Relaxed structures: amorphous Sb29Ge21Te50

A learned potential made each cell by melting and quenching, and DFT then relaxed it at 0 K.

A cell of the glass, with its volume free (Ge21Sb28Te49), relaxed in r2SCAN+rVV10:
98
Lattice="14.7843 0 0 0 14.7843 0 0 0 14.7843" pbc="T T T"
Sb 8.881 11.637 0.055
Ge 13.629 10.743 0.378
Sb 11.847 6.628 0.453
Sb 1.477 7.041 0.526
Sb 9.824 1.914 0.612
Te 1.892 1.741 0.695
Sb 6.088 14.017 1.02
Te 3.904 5.662 1.238
Te 6.251 11.127 1.152
Te 12.381 0.771 1.284
Sb 2.786 12.086 1.399
Ge 7.941 4.921 1.54
Te 0.073 13.017 1.72
Te 10.496 4.404 2.106
Ge 6.326 2.952 2.242
Sb 0.714 3.791 2.43
Te 7.781 7.409 2.406
Te 11.751 10.192 2.362
Ge 3.977 1.469 2.51
Sb 10.149 12.575 2.493
Te 8.421 1.247 2.94
Te 1.26 8.904 3.126
Sb 13.126 2.435 3.488
Te 3.746 13.702 3.501
Sb 13.191 7.464 3.949
Ge 14.227 11.423 3.89
Sb 7.845 11.89 4.196
Sb 3.804 6.333 4.342
Te 2.693 2.95 4.377
Te 4.577 9.167 4.482
Te 6.668 5.876 4.585
Sb 0.199 0.567 4.694
Te 0.097 5.541 5.183
Te 8.949 9.432 5.161
Te 10.968 6.143 5.321
Te 12.856 13.475 5.305
Te 6.045 2.66 5.735
Te 1.669 11.959 5.687
Sb 1.779 9.138 5.917
Te 13.533 9.185 6.24
Te 9.022 13.509 6.297
Te 10.68 1.804 6.423
Sb 6.457 8.206 6.421
Sb 5.882 14.702 6.394
Ge 12.86 5.458 6.958
Ge 14.523 1.693 7.148
Te 4.293 6.023 7.44
Ge 14.258 12.228 7.358
Te 3.202 14.668 7.424
Sb 10.441 10.453 7.494
Ge 12.545 3.072 7.686
Te 1.406 3.606 7.927
Te 8.96 4.799 7.962
Te 5.984 10.805 8.247
Ge 8.347 11.859 8.288
Ge 9.006 2.211 8.404
Ge 5.645 3.272 8.414
Ge 13.201 7.532 8.448
Ge 3.484 2.134 8.715
Te 14.701 14.479 8.856
Sb 6.798 0.826 8.973
Te 10.064 8.231 9.166
Te 2.206 10.81 9.238
Ge 3.796 7.714 9.487
Te 0.948 7.343 9.62
Sb 7.079 8.181 9.683
Te 12.687 11.016 9.922
Ge 12.142 3.106 10.173
Sb 2.642 13.256 10.574
Te 10.073 1.701 10.748
Te 8.305 5.421 10.658
Te 8.791 12.611 10.74
Ge 0.988 3.613 10.827
Ge 6.082 3.874 10.917
Te 12.288 5.559 11.032
Te 3.067 1.982 11.347
Ge 13.028 13.409 11.32
Sb 0.607 9.745 11.378
Ge 6.591 13.917 11.608
Te 4.353 5.885 11.667
Te 13.87 1.792 11.812
Sb 11.023 10.087 12.058
Te 7.039 9.397 12.173
Te 4.625 11.964 12.348
Te 0.634 12.773 12.553
Te 0.792 5.333 13.095
Te 13.065 8.367 13.056
Sb 11.271 4.486 13.427
Te 2.513 9.125 13.628
Sb 7.882 5.659 13.736
Te 11.882 12.355 13.735
Sb 5.597 7.479 13.768
Sb 8.198 14.252 13.839
Ge 3.426 3.65 13.989
Sb 3.709 13.992 14.17
Te 6.014 2.595 14.294
Sb 13.835 3.386 14.272
Te 9.407 7.969 14.554

A cell of the glass, with its volume free (Ge21Sb30Te51), relaxed in r2SCAN+rVV10:
102
Lattice="15.1046 0 0 0 15.1046 0 0 0 15.1046" pbc="T T T"
Te 12.765 10.577 0.04
Sb 9.164 14.85 0.036
Te 6.572 8.232 0.104
Sb 1.621 14.11 0.229
Te 9.16 2.557 0.432
Te 2.312 11.323 0.374
Ge 4.049 7.956 0.579
Sb 6.907 11.649 0.611
Te 3.665 5.358 0.837
Te 0.248 7.034 0.959
Te 0.423 3.02 1.151
Ge 6.08 4.129 1.336
Sb 6.558 14.476 1.281
Sb 11.813 3.043 1.422
Te 11.311 5.796 1.83
Te 12.997 14.56 2.036
Ge 0.033 9.396 2.377
Te 4.827 2.16 2.78
Sb 2.968 14.344 2.828
Sb 0.951 5.248 3.022
Sb 4.331 8.54 3.227
Te 4.824 11.318 3.153
Te 11.313 12.522 3.216
Ge 8.255 2.533 3.673
Te 12.824 8.718 3.682
Te 7.706 5.246 3.809
Te 7.736 14.268 3.83
Te 9.01 10.116 3.863
Te 1.176 12.347 3.898
Te 1.29 1.249 3.973
Ge 14.659 14.402 4.058
Ge 11.561 5.304 4.344
Te 10.943 2.727 4.401
Te 1.774 8.38 4.359
Ge 13.999 5.499 4.82
Sb 13.264 11.274 5.003
Ge 10.727 14.604 5.009
Sb 7.048 11.789 5.101
Ge 4.827 2.73 5.337
Te 4.18 5.282 5.463
Ge 10.306 6.769 5.971
Te 4.388 14.152 6.119
Ge 14.364 7.617 6.187
Ge 9.989 9.266 6.153
Te 14.422 3.355 6.324
Te 13.293 14.224 6.251
Te 7.178 2.162 6.397
Sb 6.109 7.691 6.62
Sb 8.047 5.491 6.656
Te 9.264 13.33 6.94
Sb 2.921 1.65 7.04
Te 3.711 10.56 7.367
Sb 11.606 11.098 7.466
Ge 2.796 4.508 7.573
Sb 2.292 12.982 7.636
Te 7.924 9.61 7.775
Te 12.233 6.809 7.88
Ge 6.492 14.948 7.871
Ge 12.673 4.2 8.046
Te 10.371 3.043 8.225
Te 1.077 6.475 8.175
Te 14.219 10.381 8.612
Sb 12.247 0.827 8.919
Ge 5.004 7.545 9.139
Sb 2.573 8.77 9.216
Te 4.696 1.498 9.266
Sb 8.824 6.848 9.643
Te 4.292 5.081 9.767
Sb 10.512 13.748 9.782
Ge 0.989 2.156 9.854
Te 10.424 9.778 10.119
Te 5.785 12.788 10.231
Sb 3.313 14.134 10.216
Te 14.913 14.748 10.158
Te 13.965 3.88 10.353
Te 7.19 4.457 10.422
Te 8.728 0.652 10.615
Ge 12.905 10.027 10.87
Sb 6.84 8.481 10.962
Te 1.983 11.51 11.259
Sb 12.054 2.1 11.542
Te 9.905 4.894 11.503
Te 13.931 7.816 11.79
Sb 4.64 10.679 11.821
Te 1.524 2.297 12.532
Te 11.634 13.795 12.639
Sb 14.129 0.454 12.755
Sb 13.67 11.819 12.82
Sb 7.386 14.55 12.822
Sb 6.344 6.395 12.888
Te 8.291 11.9 13.122
Ge 4.079 4.652 13.284
Te 2.896 8.181 13.282
Ge 0.969 10.066 13.359
Te 9.856 8.478 13.657
Te 12.521 4.432 13.842
Te 4.044 14.467 13.854
Sb 0.226 4.662 13.972
Sb 8.931 5.848 14.008
Te 5.661 2.679 14.151
Ge 4.646 11.923 14.231
Sb 12.552 7.795 14.294

A cell of the glass, with its volume free (Ge21Sb28Te49), relaxed in r2SCAN+rVV10:
98
Lattice="14.7662 0 0 0 14.7662 0 0 0 14.7662" pbc="T T T"
Ge 14.61 2.754 0.024
Te 10.761 4.325 0.186
Sb 12.448 8.367 0.187
Sb 7.97 4.962 0.254
Te 4.218 1.455 0.494
Te 11.526 13.533 0.499
Sb 6.797 13.82 0.639
Te 0.951 9.511 1.218
Sb 2.213 3.33 1.376
Te 4.543 6.298 1.479
Sb 0.487 12.175 2.037
Sb 12.391 11.422 2.123
Sb 10.44 2.271 2.164
Sb 6.358 8.356 2.269
Te 7.523 2.945 2.44
Te 0.35 5.941 2.392
Sb 12.233 6.354 2.356
Te 4.679 10.715 2.769
Te 8.885 10.659 2.916
Te 13.928 0.883 3.002
Ge 4.828 4.242 3.133
Te 8.973 6.584 3.155
Te 4.097 14.161 3.647
Sb 1.676 1.985 3.898
Te 9.615 14.241 4.029
Te 12.534 8.522 4.28
Ge 9.93 8.682 4.374
Ge 11.794 12.784 4.384
Sb 6.702 11.768 4.468
Te 11.347 3.574 4.568
Sb 0.242 4.369 4.723
Ge 5.248 7.884 4.7
Te 2.637 8.27 4.89
Te 0.655 11.891 4.882
Ge 13.874 14.082 5.073
Sb 6.109 0.816 5.237
Sb 8.637 4.476 5.247
Te 5.587 5.406 5.523
Sb 3.46 12.758 6.035
Sb 10.787 0.976 6.121
Sb 2.171 5.799 6.421
Te 11.525 11.188 6.423
Te 4.05 2.362 6.497
Te 6.359 9.606 6.503
Te 0.086 0.935 6.929
Sb 9.27 9.047 6.95
Te 8.479 2.083 7.29
Te 9.636 6.184 7.418
Te 5.986 13.731 7.364
Te 14.338 6.708 7.545
Ge 3.341 10.082 7.637
Sb 2.715 0.19 7.777
Ge 10.342 13.207 7.779
Te 11.914 3.432 8.378
Ge 7.072 6.518 8.532
Te 0.717 10.447 8.557
Te 3.952 7.428 8.734
Te 1.685 3.482 8.805
Te 12.569 13.518 9.172
Te 8.58 11.875 9.336
Te 6.633 3.977 9.433
Ge 0.942 7.997 9.639
Te 11.464 8.904 9.647
Sb 14.071 4.757 9.688
Te 4.423 11.688 9.697
Ge 3.899 4.855 9.972
Sb 10.518 1.595 10.06
Te 0.899 14.374 10.583
Ge 8.069 7.11 10.894
Sb 5.064 8.984 11.046
Ge 10.24 10.766 11.014
Te 4.763 0.98 11.137
Ge 8.674 3.42 11.106
Ge 13.655 8.481 11.145
Sb 1.807 11.601 11.139
Te 10.055 5.566 11.603
Ge 12.126 12.48 11.556
Te 2.53 8.62 12.245
Te 8.986 13.967 12.219
Ge 8.758 9.177 12.27
Ge 13.511 14.513 12.284
Te 12.172 1.981 12.352
Te 1.13 3.135 12.395
Te 6.158 6.635 12.646
Te 13.899 10.749 12.586
Ge 2.355 0.591 12.735
Sb 3.484 4.829 12.739
Sb 5.883 13.184 12.666
Ge 5.061 2.703 13.073
Te 13.55 6.615 13.065
Ge 7.488 3.006 13.252
Te 6.642 10.337 13.466
Te 3.188 12.579 13.882
Te 0.089 0.009 14.524
Sb 8.701 0.981 14.454
Sb 9.076 12.151 14.54
Te 9.645 8.197 14.573
Sb 3.466 9.851 14.69

A cell of the glass, with its volume free (Ge21Sb30Te51), relaxed in r2SCAN+rVV10:
102
Lattice="14.9866 0 0 0 14.9866 0 0 0 14.9866" pbc="T T T"
Te 10.091 13.976 0.214
Sb 14.209 2.672 0.393
Sb 3.36 12.943 0.474
Ge 2.184 5.212 0.777
Te 11.33 6.098 0.783
Te 10.189 10.158 0.96
Sb 12.578 8.634 1.066
Te 5.797 0.341 1.428
Te 8.185 4.338 1.591
Sb 4.309 6.633 1.744
Te 11.868 2.429 1.881
Te 13.587 12.129 1.923
Te 1.664 14.605 2.029
Te 0.194 4.496 2.397
Sb 5.481 4.119 2.673
Ge 8.082 0.666 3.024
Sb 11.833 14.161 2.959
Te 1.014 8.051 3.238
Te 4.218 11.171 3.222
Te 7.926 12.885 3.342
Te 7.69 8.26 3.44
Sb 3.928 0.79 3.534
Sb 11.939 5.241 3.792
Sb 0.333 12.487 4.184
Ge 7.242 5.717 4.304
Ge 1.942 10.257 4.28
Sb 10.414 11.951 4.325
Ge 0.889 2.902 4.627
Te 11.718 7.94 4.631
Ge 4.352 13.39 4.758
Te 3.01 4.575 5.018
Ge 5.36 8.816 5.062
Te 13.522 0.161 5.224
Te 6.553 1.411 5.155
Te 9.495 4.187 5.182
Ge 9.002 9.317 5.728
Te 13.557 10.85 5.936
Te 14.036 4.554 5.951
Sb 1.227 6.784 5.985
Sb 6.713 13.561 6.096
Te 2.292 13.742 6.367
Te 5.847 6.471 6.625
Te 9.677 0.591 6.676
Ge 12.027 1.976 6.676
Te 2.779 9.393 6.673
Te 6.65 10.466 6.816
Sb 10.245 12.869 7.097
Ge 11.901 7.2 7.24
Ge 8.212 7.448 7.365
Sb 13.091 13.244 7.571
Ge 9.312 5.185 7.653
Te 1.28 1.926 7.923
Sb 3.758 3.377 7.926
Sb 0.308 10.321 8.23
Te 14.294 7.656 8.403
Te 10.749 9.345 8.441
Te 5.635 14.859 8.575
Te 7.464 3.573 8.72
Te 2.41 5.676 8.915
Ge 0.027 4.146 9.038
Sb 3.365 13.321 8.978
Te 12.918 1.024 9.12
Te 11.394 4.657 9.161
Sb 8.495 0.758 9.849
Ge 8.176 10.879 9.882
Sb 7.665 7.619 9.962
Sb 4.634 8.661 10.045
Te 13.059 11.397 10.108
Ge 2.116 0.544 10.274
Ge 10.851 2.206 10.272
Te 9.541 13.156 10.618
Te 4.213 2.338 10.721
Sb 10.461 7.579 10.842
Te 1.69 9.182 10.758
Te 5.582 11.216 10.917
Sb 0.068 13.365 10.973
Sb 6.875 5.075 11.055
Te 0.274 3.137 11.677
Sb 2.27 11.731 11.949
Ge 2.716 4.233 12.034
Te 9.171 9.707 12.251
Sb 3.485 7.382 12.452
Ge 6.267 13.717 12.498
Te 7.586 1.224 12.595
Te 11.924 1.932 12.703
Te 9.246 5.133 12.679
Sb 11.582 13.435 12.857
Te 3.708 14.627 13.09
Te 13.117 9.193 13.259
Ge 6.144 9.95 13.322
Sb 13.566 4.818 13.457
Ge 11.148 10.854 13.599
Te 14.486 13.737 13.73
Te 5.555 6.059 14.228
Te 0.587 6.684 14.264
Te 3.633 9.442 14.432
Te 2.746 2.903 14.526
Sb 1.075 11.312 14.507
Te 6.838 12.155 14.624
Sb 9.841 1.809 14.655
Sb 5.616 3.006 14.944
Ge 8.539 6.574 14.981

A cell of the glass, with its volume free (Ge21Sb28Te49), relaxed in r2SCAN+rVV10:
98
Lattice="14.7035 0 0 0 14.7035 0 0 0 14.7035" pbc="T T T"
Sb 8.431 12.253 0.171
Ge 6.507 0.801 0.443
Sb 2.65 8.097 0.547
Te 9.513 8.279 0.814
Ge 12.647 8.299 0.922
Ge 6.829 8.414 0.854
Te 1.45 10.603 0.911
Te 10.493 0.182 1.034
Te 8.213 2.716 1.007
Te 14.215 13.529 1.376
Te 1.04 2.842 1.559
Sb 3.844 11.979 1.621
Te 10.804 4.711 2.12
Sb 2.249 14.503 2.08
Sb 6.44 4.61 2.239
Te 6.816 13.559 2.227
Sb 12.862 1.233 2.345
Sb 14.15 5.071 2.43
Ge 3.406 3.852 2.626
Sb 5.205 9.132 3.011
Te 10.906 11.255 2.95
Sb 13.831 8.962 3.291
Te 4.483 1.507 3.445
Sb 8.612 6.173 3.511
Sb 1.307 7.053 3.51
Sb 9.874 13.76 3.721
Te 7.469 10.418 4.008
Sb 13.657 12.027 4.03
Te 8.331 1.927 4.614
Ge 0.999 2.034 4.745
Te 5.766 6.904 4.823
Te 11.759 7.654 4.841
Te 1.774 12.744 4.762
Te 13.485 3.614 4.943
Te 12.399 14.693 4.932
Te 2.839 3.995 5.349
Ge 10.418 10.095 5.51
Ge 8.504 4.34 5.573
Te 3.751 9.868 5.864
Sb 0.887 6.001 6.113
Te 5.258 13.363 6.162
Ge 6.408 9.19 6.313
Ge 5.918 1.802 6.402
Te 12.741 11.016 6.823
Te 9.682 12.848 6.88
Sb 9.992 1.249 7.128
Te 6.391 4.597 7.154
Sb 3.216 7.428 7.193
Sb 13.533 8.292 7.166
Te 10.361 4.216 7.545
Sb 1.136 13.093 7.476
Te 1.097 1.243 7.573
Ge 7.311 13.34 7.777
Te 9.283 8.456 7.859
Ge 3.753 1.695 8.084
Ge 3.737 12.743 8.27
Te 7.502 1.092 8.712
Te 1.478 8.976 8.837
Sb 11.508 7.093 9.033
Te 3.257 4.143 9.135
Te 12.187 0.867 9.235
Ge 8.218 4.1 9.329
Te 5.593 8.38 9.44
Ge 4.758 10.883 9.702
Te 14.245 5.11 9.791
Ge 13.952 11.182 10.043
Te 7.15 11.938 9.998
Te 4.082 14.625 10.083
Ge 8.117 8.9 10.295
Te 11.252 11.398 10.306
Sb 1.171 3.075 10.946
Sb 11.769 3.457 10.933
Ge 1.267 7.182 10.916
Te 8.569 6.224 11.025
Sb 10.45 14.275 11.049
Te 0.119 13.42 11.292
Ge 4.579 5.007 11.429
Ge 11.883 8.036 11.568
Sb 2.897 11.026 11.713
Te 14.297 9.127 11.949
Te 9.397 2.235 11.988
Te 5.662 2.577 12.057
Te 3.623 8.424 12.513
Sb 10.353 9.959 12.725
Te 13.424 2.321 13.037
Te 2.36 4.616 12.977
Sb 7.303 14.184 12.979
Sb 12.723 14.269 13.008
Te 12.01 5.777 13.065
Ge 7.909 4.407 13.31
Sb 4.604 12.648 13.538
Te 6.589 10.29 13.65
Te 2.576 0.188 13.765
Te 12.489 10.725 14.409
Sb 4.345 2.284 14.544
Te 5.877 6.122 14.533
Ge 9.788 5.758 14.595
Te 0.11 6.949 14.6

A cell of the glass, with its volume free (Ge21Sb30Te51), relaxed in r2SCAN+rVV10:
102
Lattice="15.0093 0 0 0 15.0093 0 0 0 15.0093" pbc="T T T"
Sb 2.62 13.224 0.013
Te 14.514 14.498 0.279
Te 14.524 10.542 0.44
Ge 13.206 8.161 0.561
Sb 5.367 9.933 0.764
Sb 9.774 5.042 0.858
Sb 8.258 9.498 0.962
Te 8.793 1.504 1.183
Te 1.199 2.184 1.436
Sb 3.57 0.442 1.724
Te 7.157 6.568 1.719
Sb 3.804 6.319 1.791
Te 0.968 6.336 1.961
Sb 10.666 12.906 2.092
Sb 1.784 9.29 2.274
Sb 11.348 0.736 2.378
Te 6.407 13.891 2.648
Te 2.433 12.251 2.693
Te 11.725 8.919 2.773
Sb 13.062 11.438 2.993
Te 11.391 5.59 3.108
Te 4.277 3.793 3.164
Sb 5.285 11.273 3.366
Te 8.08 10.135 3.79
Ge 6.942 3.739 3.914
Ge 13.641 7.396 4.14
Te 4.051 8.367 4.057
Te 13.963 14.717 4.174
Ge 9.253 12.587 4.426
Sb 14.37 2.531 4.604
Te 0.31 9.658 4.69
Te 9.985 0.501 4.871
Ge 5.789 14.335 5.225
Te 1.885 1.552 5.389
Te 6.497 5.846 5.649
Sb 9.711 6.756 5.602
Te 11.484 11.734 5.627
Te 1.183 5.749 5.786
Te 6.106 1.928 5.911
Te 10.033 3.941 5.928
Sb 3.483 3.864 5.973
Te 3.465 12.868 6.13
Ge 2.275 8.255 6.194
Ge 12.146 14.398 6.229
Te 12.373 7.831 6.548
Te 7.582 12.809 6.593
Te 13.303 2.253 7.188
Te 5.526 9.107 7.504
Te 14.75 11.993 7.48
Ge 8.196 9.736 7.576
Ge 11.854 4.37 7.896
Ge 5.217 11.749 8.031
Ge 8.554 2.824 8.088
Ge 7.331 5.07 8.055
Sb 14.333 6.143 8.223
Ge 1.904 13.304 8.238
Te 8.987 7.126 8.523
Sb 3.449 2.041 8.811
Sb 9.695 14.214 8.871
Te 5.442 14.988 8.913
Sb 0.918 0.668 9.012
Te 0.87 8.51 9.208
Sb 12.413 14.845 9.479
Te 5.184 5.384 9.601
Te 11.744 10.451 9.562
Ge 13.511 12.397 9.743
Te 10.453 3.269 9.931
Te 3.128 11.662 9.946
Te 0.849 4.223 10.121
Te 7.542 10.761 10.06
Ge 6.238 7.992 10.173
Te 12.377 6.64 10.494
Sb 6.951 1.849 10.561
Sb 9.86 12.19 10.871
Sb 2.51 6.93 11.032
Ge 5.115 13.32 11.144
Sb 4.322 2.873 11.41
Ge 1.038 14.674 11.477
Sb 13.438 4.236 11.612
Sb 13.764 8.874 11.605
Te 4.309 9.052 11.758
Sb 0.227 12.119 11.817
Te 12.176 0.296 12.345
Te 7.883 14.794 12.299
Te 3.471 0.12 12.457
Te 7.956 4.044 13.03
Te 7.744 8.014 12.964
Ge 14.701 0.976 13.105
Sb 10.135 6.45 13.254
Te 0.862 7.581 13.291
Sb 13.008 12.698 13.607
Ge 9.765 2.014 13.699
Te 11.47 9.023 13.66
Sb 1.26 3.135 13.835
Te 4.007 5.643 13.919
Te 5.246 12.218 14.141
Sb 14.27 5.211 14.242
Ge 6.554 6 14.218
Te 11.925 3.313 14.855
Te 9.145 12.23 14.937
Te 5.257 1.85 14.986
Ge 6.966 14.714 14.97
